Relaxed point defects in C2B5N5 (Cc)

Each is one defect in a periodic cell, named by the atoms that it adds and removes. Nearby atoms may have rearranged, and its site needn't be the most stable one. Unless it was free, the lattice is the bulk crystal's, which may come from another functional.

One N vacancy (B90C36N89, charge +1), loosely relaxed in r2SCAN+rVV10:
215
Lattice="3.712 0 7.915 -8.8695 0 3.9639 1.856 -22.4546 3.9575" pbc="T T T"
C -0.564 -3.043 1.31
C -0.576 -0.604 1.307
B -0.865 -4.336 2.042
C -0.849 -1.828 1.959
B -0.862 -6.839 2.065
C -1.421 -1.852 3.298
N -1.44 -11.835 3.382
N -1.438 -9.328 3.385
N -1.438 -6.816 3.385
N -4.987 -4.362 3.393
N -1.442 -4.301 3.373
N -4.963 -1.872 3.408
B 1.849 -18.117 4.022
B 1.854 -15.615 4.046
B -1.725 -13.087 4.041
B 1.854 -13.119 4.045
B -1.723 -10.584 4.043
B 1.851 -10.618 4.042
B -1.722 -8.078 4.044
B 1.851 -8.117 4.04
B -5.286 -5.614 4.045
B -1.729 -5.569 4.047
B 1.868 -5.617 4.047
C -1.711 -3.067 3.976
C -1.705 -0.627 3.957
B -5.254 -3.115 4.068
B -5.241 -0.626 4.07
C 1.282 -20.6 5.271
C -2.277 -3.043 5.272
C -2.282 -0.604 5.272
N 1.269 -18.153 5.352
N -2.27 -18.094 5.37
N -2.297 -15.59 5.36
N 1.278 -15.638 5.366
N -2.302 -13.087 5.36
N 1.277 -13.126 5.365
N -5.876 -10.62 5.366
N -2.3 -10.584 5.363
N 1.275 -10.618 5.362
N -5.877 -8.115 5.363
N -2.298 -8.082 5.364
N 1.275 -8.111 5.36
N -5.865 -5.613 5.367
N -2.302 -5.586 5.363
N 1.29 -5.6 5.365
N -5.829 -3.112 5.398
N 1.345 -3.079 5.382
N -5.818 -0.626 5.4
C 0.997 -21.824 5.929
C -2.566 -1.828 5.92
C 0.998 -19.386 5.953
B -2.534 -19.345 6.037
B 0.987 -16.885 6.029
B -2.57 -16.841 6.022
B -6.156 -14.378 6.029
B 0.995 -14.377 6.025
B -2.585 -14.337 6.02
B -6.158 -11.872 6.027
B 0.992 -11.871 6.023
B -2.585 -11.836 6.022
B -6.16 -9.369 6.024
B 0.991 -9.366 6.02
B -2.583 -9.335 6.023
B -6.155 -6.866 6.024
B 0.997 -6.86 6.021
B -2.584 -6.838 6.024
B -6.128 -4.366 6.035
B 1.026 -4.353 6.037
B -2.587 -4.336 6
B 1.078 -1.855 6.046
B -2.523 -21.833 6.05
B -6.101 -1.862 6.059
C 0.432 -21.848 7.248
C -6.723 -19.41 7.252
C 0.436 -19.41 7.251
N -6.736 -16.867 7.349
N 0.415 -16.867 7.345
N -3.149 -16.841 7.341
N -6.731 -14.372 7.35
N 0.419 -14.371 7.345
N -3.161 -14.338 7.34
N -6.734 -11.87 7.348
N 0.415 -11.869 7.343
N -3.161 -11.833 7.342
N -6.736 -9.366 7.344
N 0.414 -9.365 7.339
N -3.159 -9.326 7.344
N -6.731 -6.863 7.346
N 0.42 -6.861 7.339
N -3.16 -6.815 7.343
N 0.453 -4.357 7.348
N -3.171 -4.299 7.328
C -3.155 -1.851 7.251
N 0.5 -1.845 7.337
N -3.102 -21.834 7.369
N -3.111 -19.343 7.36
N -6.7 -4.363 7.361
N -6.682 -1.857 7.409
C -7.011 -20.624 7.898
C 0.151 -20.624 7.899
C -3.444 -3.066 7.929
C 3.706 -3.067 7.926
C -3.446 -0.627 7.907
C 3.701 -0.627 7.902
B -3.392 -20.589 8.029
B -3.416 -18.092 8.008
B 0.13 -18.117 7.982
B 3.738 -18.091 8.01
B -3.44 -15.589 8
B 0.133 -15.615 8.005
B 3.711 -15.589 7.997
B -3.445 -13.086 8
B 0.133 -13.118 8.004
B 3.707 -13.086 7.997
B -3.443 -10.582 8.003
B 0.13 -10.618 8.001
B 3.708 -10.582 7.999
B -3.442 -8.076 8.004
B 0.131 -8.116 7.998
B 3.71 -8.077 8
B -3.451 -5.568 8.005
B 0.147 -5.615 8.004
B 3.701 -5.569 8.002
B -6.953 -3.125 8.026
B 0.193 -3.113 8.011
B 0.202 -0.625 8.04
B -6.942 -0.626 8.058
C -0.431 -20.601 9.233
C -4.012 -3.043 9.224
C -4.026 -0.605 9.221
N 3.202 -20.629 9.339
N -0.45 -18.154 9.311
N -3.991 -18.091 9.331
N 3.164 -18.108 9.33
N -4.016 -15.59 9.321
N -0.443 -15.638 9.324
N 3.136 -15.597 9.317
N -4.021 -13.087 9.321
N -0.444 -13.127 9.323
N 3.13 -13.091 9.317
N -4.019 -10.584 9.323
N -0.447 -10.62 9.32
N 3.132 -10.585 9.32
N -4.017 -8.082 9.324
N -0.446 -8.115 9.317
N 3.135 -8.082 9.321
N -4.024 -5.586 9.321
N -0.433 -5.612 9.32
N 3.13 -5.586 9.319
N -0.387 -3.111 9.329
N -0.375 -0.626 9.343
N -3.972 -20.594 9.356
C -0.72 -21.824 9.89
C -0.722 -19.387 9.912
C -4.301 -1.829 9.872
B -4.242 -21.842 10.017
B 2.936 -21.847 10.007
B 2.902 -19.354 10.004
B -4.253 -19.34 10
B -0.734 -16.885 9.987
B -4.289 -16.84 9.984
B 2.863 -16.848 9.981
B -0.726 -14.378 9.984
B -4.303 -14.338 9.98
B 2.848 -14.342 9.976
B -0.729 -11.872 9.982
B -4.303 -11.836 9.982
B 2.848 -11.838 9.977
B -0.731 -9.369 9.978
B -4.301 -9.335 9.984
B 2.85 -9.336 9.98
B -0.726 -6.866 9.978
B -4.302 -6.838 9.984
B -0.698 -4.362 9.985
B -4.31 -4.336 9.958
B -0.671 -1.872 10.005
C -1.299 -21.849 11.203
C -1.289 -19.411 11.208
C -4.884 -1.852 11.207
N 2.362 -21.86 11.3
N -4.824 -19.343 11.326
N 2.328 -19.349 11.314
N -1.307 -16.868 11.303
N -4.868 -16.843 11.306
N 2.284 -16.846 11.298
N -1.302 -14.372 11.304
N -4.88 -14.339 11.301
N 2.271 -14.341 11.296
N -1.304 -11.87 11.302
N -4.879 -11.834 11.302
N -1.307 -9.367 11.298
N -4.877 -9.327 11.304
N -1.303 -6.864 11.298
N -4.878 -6.815 11.303
N -4.892 -4.3 11.287
N -4.821 -21.849 11.369
C -1.579 -20.625 11.854
B -1.592 -18.118 11.939
B -5.092 -20.578 11.986
B 2.055 -20.59 11.974
B 2.017 -18.093 11.967
B -1.587 -15.616 11.964
B 1.992 -15.591 11.956
B -1.586 -13.119 11.963
B -1.589 -10.619 11.96
B -1.589 -8.117 11.957
C -2.163 -20.601 13.187
N 1.473 -20.596 13.289
N -2.175 -18.154 13.269
N -2.162 -15.639 13.284
N -2.162 -13.127 13.284
C -2.454 -21.824 13.842
C -2.448 -19.386 13.869
B -2.453 -16.885 13.947
C -3.028 -21.848 15.158

One N vacancy (B90C36N89, charge -1), loosely relaxed in r2SCAN+rVV10:
215
Lattice="3.712 0 7.915 -8.8695 0 3.9639 1.856 -22.4546 3.9575" pbc="T T T"
C -0.561 -3.016 1.315
C -0.579 -0.573 1.314
B -0.862 -4.305 2.046
C -0.854 -1.798 1.969
B -0.859 -6.812 2.062
C -1.43 -1.82 3.297
N -1.44 -11.818 3.376
N -1.439 -9.31 3.378
N -1.435 -6.798 3.382
N -4.976 -4.395 3.392
N -1.441 -4.278 3.376
N -4.952 -1.889 3.405
C 1.847 -20.609 3.946
B 1.832 -18.119 4.011
B -1.718 -13.076 4.038
B 1.838 -13.144 4.039
B 1.842 -10.656 4.035
B -1.723 -10.567 4.036
B 1.851 -8.153 4.033
B -1.72 -8.055 4.039
B -5.278 -5.641 4.043
B 1.872 -5.644 4.038
B -1.723 -5.541 4.046
C -1.715 -3.036 3.982
C -1.721 -0.594 3.957
B -5.241 -3.135 4.061
B -5.236 -0.635 4.066
B 1.78 -15.63 4.227
C 1.273 -20.558 5.266
N 1.255 -18.079 5.33
N 1.255 -13.214 5.339
C -2.276 -3.018 5.272
C -2.294 -0.574 5.276
N -2.272 -18.082 5.37
N -2.299 -15.578 5.361
N -2.297 -13.073 5.358
N -5.878 -10.652 5.361
N 1.265 -10.68 5.353
N -2.3 -10.568 5.357
N -5.876 -8.15 5.357
N 1.275 -8.164 5.354
N -2.297 -8.064 5.36
N 1.294 -5.653 5.359
N -5.858 -5.647 5.363
N -2.297 -5.565 5.362
N -5.815 -3.143 5.382
N 1.336 -3.147 5.378
N -5.813 -0.638 5.386
N 1.34 -0.64 5.383
C 0.988 -21.787 5.932
C 0.985 -19.323 5.948
B 1.013 -16.75 5.938
B 0.991 -14.54 5.928
C -2.569 -1.798 5.926
B -2.52 -21.839 6.045
B -2.536 -19.339 6.038
B -2.568 -16.834 6.024
B -2.58 -14.33 6.019
B 0.98 -11.952 6.006
B -6.164 -11.902 6.029
B -2.582 -11.823 6.016
B -6.162 -9.401 6.018
B 0.988 -9.422 6.012
B -2.582 -9.317 6.017
B -6.152 -6.895 6.019
B 1.001 -6.905 6.013
B -2.58 -6.813 6.02
B -6.122 -4.388 6.031
B 1.03 -4.393 6.027
B -2.581 -4.307 6.003
B -6.098 -1.887 6.045
B 1.056 -1.889 6.041
B -6.178 -14.413 6.084
C 0.42 -21.816 7.247
C 0.429 -19.372 7.243
C -6.733 -19.392 7.257
N -3.146 -16.83 7.345
N 0.433 -16.819 7.29
N 0.422 -14.433 7.283
N -3.156 -14.324 7.34
N -6.745 -11.897 7.341
N 0.41 -11.916 7.325
N -3.159 -11.818 7.337
N -6.741 -9.404 7.338
N 0.413 -9.412 7.333
N -3.158 -9.31 7.338
N -6.729 -6.902 7.34
N 0.425 -6.904 7.334
N -3.156 -6.798 7.339
N 0.456 -4.398 7.348
N -3.162 -4.282 7.331
C -3.15 -1.823 7.256
N -3.096 -21.839 7.365
N -3.113 -19.334 7.358
N -6.781 -16.841 7.419
N -6.763 -14.412 7.418
N -6.697 -4.396 7.353
N -6.674 -1.89 7.364
N 0.479 -1.891 7.36
C 0.142 -20.589 7.9
B 0.142 -18.075 7.947
C -3.438 -3.038 7.939
C 3.711 -3.041 7.938
C -3.443 -0.601 7.917
C 3.704 -0.604 7.911
B -3.389 -20.589 8.022
B -3.415 -18.088 8.011
B 3.748 -18.087 8.01
B -3.427 -15.581 8.006
B 0.125 -15.628 7.999
B 3.733 -15.581 8.004
B 0.139 -13.177 7.96
B -3.44 -13.074 7.998
B 3.717 -13.075 7.996
B 0.129 -10.666 7.991
B -3.442 -10.566 7.996
B 3.708 -10.565 7.992
B 0.135 -8.155 7.991
B -3.44 -8.055 7.998
B 3.711 -8.053 7.994
B 0.155 -5.645 7.998
B -3.444 -5.54 8.002
B 3.706 -5.54 8.001
B -6.961 -3.136 8.021
B 0.192 -3.137 8.017
B -6.955 -0.637 8.026
B 0.198 -0.637 8.022
C -0.435 -20.567 9.231
C -4 -3.022 9.229
C -4.019 -0.582 9.236
N -3.964 -20.587 9.342
N 3.189 -20.589 9.338
N -3.982 -18.081 9.335
N -0.446 -18.123 9.296
N 3.161 -18.083 9.325
N -3.98 -15.576 9.335
N -0.446 -15.644 9.324
N 3.149 -15.578 9.321
N -0.437 -13.165 9.299
N -4.013 -13.072 9.32
N 3.136 -13.072 9.314
N -0.445 -10.659 9.314
N -4.018 -10.566 9.317
N 3.131 -10.566 9.312
N -0.442 -8.155 9.312
N -4.015 -8.064 9.319
N 3.135 -8.062 9.315
N -4.017 -5.567 9.32
N -0.423 -5.648 9.318
N 3.134 -5.564 9.319
N -0.381 -3.143 9.338
N -0.378 -0.637 9.343
C -0.726 -21.792 9.894
C -0.723 -19.357 9.914
C -4.295 -1.808 9.885
B -4.243 -21.84 10.002
B 2.911 -21.842 9.999
B -4.252 -19.339 9.999
B 2.897 -19.341 9.993
B -0.734 -16.884 9.993
B -4.27 -16.833 9.993
B 2.867 -16.835 9.981
B -0.727 -14.399 9.986
B -4.284 -14.329 9.986
B 2.858 -14.329 9.978
B -0.725 -11.916 9.97
B -4.3 -11.822 9.977
B 2.849 -11.822 9.971
B -0.728 -9.405 9.973
B -4.301 -9.315 9.977
B 2.849 -9.315 9.972
B -0.718 -6.897 9.972
B -4.299 -6.813 9.98
B -0.688 -4.388 9.986
B -4.302 -4.31 9.961
B -0.663 -1.886 10.001
C -1.299 -21.822 11.209
C -1.29 -19.383 11.215
C -4.873 -1.83 11.215
N -4.817 -21.84 11.323
N 2.335 -21.841 11.319
N -4.823 -19.335 11.321
N 2.319 -19.336 11.313
N -1.307 -16.859 11.316
N -4.828 -16.83 11.321
N 2.279 -16.833 11.295
N -1.301 -14.387 11.315
N -4.85 -14.324 11.31
N 2.279 -14.324 11.295
N -1.302 -11.906 11.3
N -4.875 -11.817 11.298
N -1.305 -9.402 11.294
N -4.878 -9.309 11.298
N -1.295 -6.898 11.293
N -4.875 -6.796 11.3
N -4.881 -4.281 11.291
C -1.579 -20.599 11.864
B -5.104 -20.59 11.983
B 2.046 -20.59 11.977
B -1.598 -18.102 11.962
B 2.017 -18.088 11.963
B -1.589 -15.625 11.988
B 2.017 -15.583 11.965
B -1.591 -13.15 11.981
B -1.588 -10.653 11.955
B -1.586 -8.147 11.952
C -2.161 -20.577 13.195
N 1.468 -20.587 13.297
N -2.185 -18.129 13.298
N -2.169 -15.644 13.316
N -2.172 -13.161 13.309
C -2.452 -21.805 13.853
C -2.452 -19.371 13.881
B -2.481 -16.87 14.004
C -3.026 -21.828 15.168

One interstitial B atom (B91C36N90, charge +1), loosely relaxed in r2SCAN+rVV10:
217
Lattice="3.712 0 7.915 -8.8695 0 3.9639 1.856 -22.4546 3.9575" pbc="T T T"
C -0.651 -3.045 1.293
C -0.649 -0.603 1.292
C -0.955 -1.828 1.934
B -0.923 -4.337 2.022
B -0.867 -6.831 2.057
N -5.443 -1.862 3.204
C -1.532 -1.851 3.248
N -5.098 -4.369 3.332
N -1.516 -4.3 3.34
N -1.419 -11.818 3.386
N -1.419 -9.315 3.388
N -1.446 -6.81 3.375
C -1.819 -3.067 3.926
C -1.799 -0.624 3.912
B 1.892 -18.124 4.042
B -1.702 -13.07 4.045
B -1.701 -10.569 4.048
B 1.869 -10.632 4.044
B -1.711 -8.067 4.044
B 1.873 -8.131 4.04
B -5.318 -5.63 4.023
B -1.764 -5.564 4.025
B 1.871 -5.628 4.034
B -5.48 -3.157 3.981
B 1.859 -3.121 4.031
B -5.443 -0.574 3.997
B 1.881 -0.617 4.041
B 1.884 -15.625 4.06
B 1.872 -13.131 4.051
C -2.397 -3.043 5.207
C -2.376 -0.603 5.217
C 1.286 -20.603 5.277
N -5.884 -5.625 5.346
N -2.333 -5.58 5.343
N -5.959 -3.123 5.316
N -5.928 -0.618 5.33
N -2.21 -20.573 5.385
N 1.305 -18.158 5.367
N -2.219 -18.072 5.382
N -2.26 -15.571 5.368
N 1.309 -15.648 5.379
N -2.278 -13.069 5.364
N 1.297 -13.139 5.371
N -5.855 -10.633 5.368
N -2.276 -10.568 5.368
N 1.294 -10.634 5.364
N -5.854 -8.129 5.363
N -2.283 -8.069 5.368
N 1.299 -8.13 5.361
N 1.302 -5.627 5.355
N 1.307 -3.124 5.356
N 1.323 -0.62 5.363
C 0.964 -21.823 5.921
C -2.69 -1.828 5.853
B -2.546 -21.818 6.011
C 1.019 -19.389 5.963
B -2.488 -19.323 6.047
B 1.023 -16.894 6.046
B -2.523 -16.822 6.034
B -6.131 -14.388 6.039
B 1.02 -14.389 6.036
B -2.555 -14.32 6.025
B -6.139 -11.884 6.031
B 1.012 -11.885 6.028
B -2.562 -11.82 6.026
B -6.139 -9.382 6.026
B 1.014 -9.383 6.022
B -2.559 -9.322 6.03
B -6.147 -6.881 6.018
B 1.019 -6.879 6.017
B -2.578 -6.828 6.022
B -6.186 -4.38 6.003
B 1.024 -4.374 6.014
B -2.641 -4.328 5.951
B -6.221 -1.868 5.993
B 1.022 -1.869 6.016
C 0.386 -21.847 7.229
C -3.24 -1.854 7.173
N -3.167 -21.827 7.322
C -6.668 -19.419 7.278
C 0.457 -19.417 7.26
N -3.132 -14.32 7.345
N 0.436 -11.883 7.348
N -3.139 -11.816 7.345
N -6.715 -9.38 7.345
N 0.438 -9.38 7.343
N -6.713 -6.878 7.341
N 0.446 -6.878 7.339
N -6.721 -4.374 7.335
N 0.456 -4.376 7.338
N -3.182 -4.281 7.312
N -6.736 -1.871 7.328
N 0.436 -1.87 7.328
N -3.065 -19.324 7.368
N -6.696 -16.876 7.367
N 0.455 -16.877 7.364
N -3.101 -16.823 7.354
N -6.708 -14.382 7.358
N 0.446 -14.384 7.357
N -6.717 -11.883 7.35
N -3.134 -9.31 7.35
N -3.137 -6.798 7.352
C -6.982 -20.63 7.915
C 0.143 -20.627 7.897
C -3.44 -3.064 7.883
C 3.616 -3.067 7.925
C -3.448 -0.633 7.872
C 3.627 -0.626 7.905
B -3.386 -20.568 8.014
B -3.368 -18.074 8.02
B 0.171 -18.128 7.998
B -3.403 -15.571 8.007
B 0.171 -15.627 8.023
B 3.742 -15.571 8
B -3.422 -13.069 8.004
B 0.157 -13.131 8.013
B 3.726 -13.07 7.997
B -3.422 -10.567 8.007
B 0.154 -10.632 8.005
B 3.727 -10.569 8.001
B -3.417 -8.064 8.012
B 0.159 -8.13 8
B 3.729 -8.067 8.004
B -3.417 -5.56 8.021
B 0.165 -5.625 7.994
B 3.698 -5.56 7.996
B 0.159 -3.121 7.985
B 0.182 -0.615 7.993
C -0.429 -20.609 9.233
N -3.953 -20.575 9.335
N 3.216 -20.572 9.336
N -0.404 -18.17 9.336
N -3.944 -18.073 9.339
N 3.203 -18.071 9.333
N -0.403 -15.652 9.344
N -3.981 -15.571 9.326
N 3.167 -15.571 9.32
N -4 -13.069 9.322
N -0.418 -13.14 9.333
N 3.15 -13.07 9.317
N -4 -10.567 9.325
N -0.422 -10.633 9.325
N 3.153 -10.571 9.322
N -3.994 -8.066 9.33
N -0.419 -8.128 9.321
N 3.15 -8.073 9.321
N -3.957 -5.569 9.349
N -0.427 -5.624 9.312
N 3.106 -5.581 9.303
N -0.464 -3.128 9.285
C -3.763 -3.021 9.307
C -3.833 -0.631 9.286
N -0.432 -0.609 9.297
B -0.923 -1.861 9.807
C -0.75 -21.834 9.864
C -0.68 -19.397 9.93
B -0.75 -4.372 9.941
C -4.386 -1.833 9.933
B -4.273 -21.815 9.987
B 2.921 -21.821 9.99
B -4.222 -19.322 10.003
B 2.936 -19.324 9.999
B -0.686 -16.897 10.014
B -4.249 -16.822 9.991
B 2.901 -16.821 9.986
B -0.694 -14.39 9.998
B -4.278 -14.32 9.982
B 2.874 -14.321 9.979
B -0.705 -11.885 9.988
B -4.285 -11.82 9.983
B 2.868 -11.822 9.98
B -0.703 -9.382 9.982
B -4.282 -9.321 9.988
B 2.869 -9.324 9.982
B -0.707 -6.879 9.974
B -4.272 -6.826 9.996
B -4.188 -4.328 10.021
B -2.822 -1.836 10.001
C -1.292 -21.862 11.2
C -1.226 -19.428 11.245
C -5.036 -1.855 11.211
N -4.816 -21.824 11.314
N 2.357 -21.82 11.313
N -4.79 -19.322 11.324
N 2.368 -19.321 11.323
N -1.256 -16.881 11.329
N -4.83 -16.821 11.309
N 2.324 -16.821 11.306
N -1.272 -14.384 11.316
N -4.856 -14.32 11.301
N 2.298 -14.32 11.299
N -1.281 -11.882 11.308
N -4.862 -11.818 11.302
N -1.279 -9.379 11.303
N -4.856 -9.314 11.307
N -1.287 -6.874 11.293
N -4.853 -6.806 11.309
N -4.884 -4.292 11.288
C -1.515 -20.635 11.888
B -5.084 -20.571 11.982
B 2.083 -20.572 11.979
B -5.094 -18.073 11.976
B -1.53 -18.129 11.973
B 2.065 -18.073 11.975
B -1.549 -15.627 11.983
B 2.027 -15.571 11.962
B -1.562 -13.131 11.971
B -1.565 -10.631 11.964
B -1.565 -8.13 11.959
C -2.08 -20.614 13.237
N -2.119 -18.162 13.296
N -2.127 -15.649 13.299
N -2.141 -13.138 13.29
C -2.345 -21.826 13.906
C -2.387 -19.392 13.902
B -2.411 -16.894 13.967
C -2.994 -21.854 15.178

One interstitial B atom (B91C36N90, charge +3), loosely relaxed in r2SCAN+rVV10:
217
Lattice="3.712 0 7.915 -8.8695 0 3.9639 1.856 -22.4546 3.9575" pbc="T T T"
C -0.559 -3.042 1.305
C -0.583 -0.608 1.274
C -0.867 -1.841 1.934
B -0.85 -4.344 2.047
B -0.848 -6.839 2.079
C -1.44 -1.866 3.272
N -1.446 -11.819 3.39
N -1.437 -9.317 3.394
N -1.426 -6.811 3.396
N -4.99 -4.368 3.402
N -1.43 -4.301 3.381
N -4.958 -1.866 3.414
C -1.746 -0.664 3.919
B -1.731 -13.063 4.05
B 1.851 -10.624 4.05
B 1.851 -8.126 4.049
C -1.703 -3.088 3.971
B 1.831 -0.629 4.028
B 1.893 -15.616 4.057
B 1.864 -13.12 4.053
B -1.728 -10.569 4.052
B -1.716 -8.075 4.057
B -5.289 -5.626 4.054
B -1.715 -5.581 4.061
B 1.864 -5.626 4.052
B -5.255 -3.121 4.068
B 1.881 -3.124 4.057
B -5.237 -0.621 4.074
C 1.33 -20.605 5.257
C -2.267 -3.052 5.27
C -2.259 -0.612 5.269
N 1.228 -0.612 5.344
N -2.244 -20.569 5.389
N 1.395 -18.178 5.394
N -2.243 -18.07 5.39
N 1.33 -15.652 5.386
N -2.292 -15.57 5.372
N -2.311 -13.07 5.366
N 1.286 -13.135 5.372
N -5.88 -10.626 5.372
N -2.306 -10.571 5.37
N 1.274 -10.627 5.368
N -5.88 -8.122 5.371
N -2.293 -8.075 5.374
N 1.275 -8.123 5.369
N -5.869 -5.619 5.373
N -2.289 -5.586 5.373
N 1.289 -5.618 5.373
N -5.832 -3.117 5.389
N 1.313 -3.116 5.381
N -5.815 -0.616 5.395
C 0.986 -21.849 5.874
C -2.545 -1.845 5.924
B -2.533 -21.826 6.049
C 1.157 -19.39 5.976
B -2.559 -16.81 6.039
B -6.154 -14.374 6.032
B 1.012 -14.377 6.032
B -2.591 -14.312 6.028
B -6.16 -11.874 6.033
B 0.992 -11.875 6.028
B -2.594 -11.818 6.029
B -6.163 -9.375 6.033
B 0.989 -9.376 6.029
B -2.584 -9.328 6.034
B -6.158 -6.876 6.032
B 0.997 -6.877 6.03
B -2.574 -6.842 6.037
B -6.137 -4.374 6.038
B 1.018 -4.375 6.037
B -2.57 -4.35 6.008
B -6.115 -1.872 6.044
B 1.009 -1.881 6.038
B -2.527 -19.316 6.052
B 1.069 -16.881 6.056
C 0.344 -21.896 7.174
C -6.677 -19.414 7.24
N 0.415 -14.377 7.341
N -3.168 -14.319 7.345
N 0.41 -11.876 7.344
N -3.17 -11.818 7.348
N 0.412 -9.373 7.347
N 0.42 -6.87 7.349
N -3.147 -4.298 7.34
C -3.113 -1.86 7.251
N -3.092 -21.821 7.374
C 0.642 -19.427 7.357
N -3.088 -19.321 7.376
N -6.701 -16.876 7.355
N 0.443 -16.876 7.351
N -3.14 -16.819 7.354
N -6.715 -14.38 7.359
N -6.731 -11.877 7.355
N -6.737 -9.374 7.353
N -3.159 -9.316 7.353
N -6.732 -6.87 7.353
N -3.149 -6.811 7.354
N -6.714 -4.367 7.359
N 0.443 -4.367 7.358
N -6.715 -1.863 7.358
N 0.452 -1.864 7.36
C 0.016 -20.688 7.794
C -6.972 -20.627 7.885
B 3.626 -20.569 7.896
C -3.41 -3.081 7.933
C -3.393 -0.639 7.905
B -3.379 -20.572 8.028
B -6.949 -18.123 7.983
B -3.399 -18.064 8.019
B 0.153 -18.092 7.999
B 3.714 -18.053 7.992
B -3.44 -15.56 8.008
B 0.118 -15.604 7.999
B 3.717 -15.555 8.007
B -3.454 -13.064 8.006
B 0.121 -13.116 8.003
B 3.707 -13.062 8.008
B -3.448 -10.569 8.011
B 0.125 -10.623 8.006
B 3.709 -10.568 8.01
B -3.437 -8.073 8.016
B 0.13 -8.126 8.008
B 3.719 -8.071 8.014
B -3.434 -5.577 8.02
B 0.145 -5.626 8.012
B 3.72 -5.574 8.017
B 0.171 -3.124 8.024
B 0.165 -0.628 8.025
B 1.307 -20.253 8.659
N 2.7 -20.559 9.132
C -3.98 -3.047 9.229
C -3.983 -0.608 9.213
C -0.229 -20.586 9.271
N -3.976 -18.07 9.342
N -0.489 -18.132 9.296
N 3.136 -18.066 9.321
N -4.016 -15.569 9.329
N -0.485 -15.63 9.302
N 3.15 -15.567 9.332
N -4.027 -13.069 9.327
N -0.463 -13.126 9.317
N 3.131 -13.068 9.327
N -4.021 -10.57 9.331
N -0.453 -10.624 9.324
N 3.132 -10.57 9.329
N -4.01 -8.073 9.336
N -0.448 -8.121 9.326
N 3.145 -8.073 9.333
N -4.004 -5.582 9.334
N -0.434 -5.619 9.33
N 3.149 -5.58 9.332
N -0.397 -3.117 9.345
N -0.385 -0.616 9.349
N -3.958 -20.57 9.351
C -0.602 -21.858 9.923
C -0.703 -19.344 9.92
C -4.268 -1.835 9.867
B 2.709 -21.873 9.954
B -4.255 -21.824 9.99
B -4.248 -19.317 9.992
B 2.791 -19.258 9.993
B -0.784 -16.856 9.969
B -4.281 -16.811 9.987
B 2.875 -16.796 10
B -0.758 -14.365 9.973
B -4.305 -14.311 9.987
B 2.854 -14.307 9.99
B -0.742 -11.87 9.983
B -4.307 -11.817 9.991
B 2.845 -11.816 9.988
B -0.734 -9.374 9.986
B -4.299 -9.326 9.996
B 2.853 -9.326 9.992
B -0.727 -6.876 9.987
B -4.289 -6.838 9.997
B -0.703 -4.374 9.996
B -4.283 -4.341 9.963
B -0.676 -1.873 10.009
C -1.205 -21.863 11.214
C -1.25 -19.402 11.2
C -4.851 -1.855 11.193
N -4.908 -21.818 11.294
N 2.262 -21.817 11.294
N -4.88 -19.319 11.305
N 2.308 -19.32 11.317
N -1.342 -16.861 11.284
N -4.871 -16.819 11.308
N 2.305 -16.818 11.317
N -1.327 -14.371 11.294
N -4.878 -14.319 11.309
N 2.274 -14.319 11.306
N -1.315 -11.872 11.303
N -4.88 -11.818 11.311
N -1.311 -9.372 11.305
N -4.873 -9.315 11.315
N -1.304 -6.871 11.306
N -4.863 -6.806 11.316
N -4.867 -4.291 11.299
C -5.142 -0.633 11.84
C -1.507 -20.63 11.863
B -1.593 -18.105 11.921
C -5.138 -3.074 11.88
B 2.005 -20.572 11.981
B 2.033 -18.053 11.989
B -1.61 -15.603 11.955
B 1.999 -15.556 11.972
B -1.6 -13.114 11.962
B -1.595 -10.621 11.966
B -1.592 -8.125 11.966
C -2.11 -20.607 13.168
N -2.16 -18.157 13.258
N -2.167 -15.64 13.28
N -2.167 -13.131 13.285
C -2.411 -21.838 13.827
C -2.409 -19.382 13.853
B -2.436 -16.879 13.943
C -2.997 -21.858 15.141
